Relaxed structures: AuSn4 with Pt on 1 of 4 Au sites and Sb on 4 of 16 Sn sites

The cell and atoms relaxed within their starting symmetry. The learned potential PET-MAD chose the sites of any additives.

The crystal (Au3PtSb4Sn12), relaxed in r2SCAN:
20
Lattice="7.0362 0.5639 -0.4544 4.0957 8.9539 -0.5216 2.682 -1.1254 8.4701" pbc="T T T"
Au 8.609 4.922 -0.46
Sn 2.63 1.748 0.035
Sb 8.389 7.455 0.62
Sn 4.136 4.677 1.088
Sn 5.527 7.386 1.272
Sn 6.829 1.572 2.017
Sn 8.166 4.213 2.52
Sb 3.958 1.647 2.7
Sn 9.713 7.273 3.254
Au 12.036 8.795 3.536
Pt 3.676 4.133 3.789
Sn 5.966 5.568 4.013
Sb 7.644 2.386 5.172
Sn 3.517 -0.315 5.417
Sn 4.767 2.41 5.724
Sn 10.13 5.496 5.919
Sn 11.492 8.145 6.396
Sb 7.3 5.47 6.646
Sn 8.949 2.295 7.831
Au 2.988 -0.904 8.237
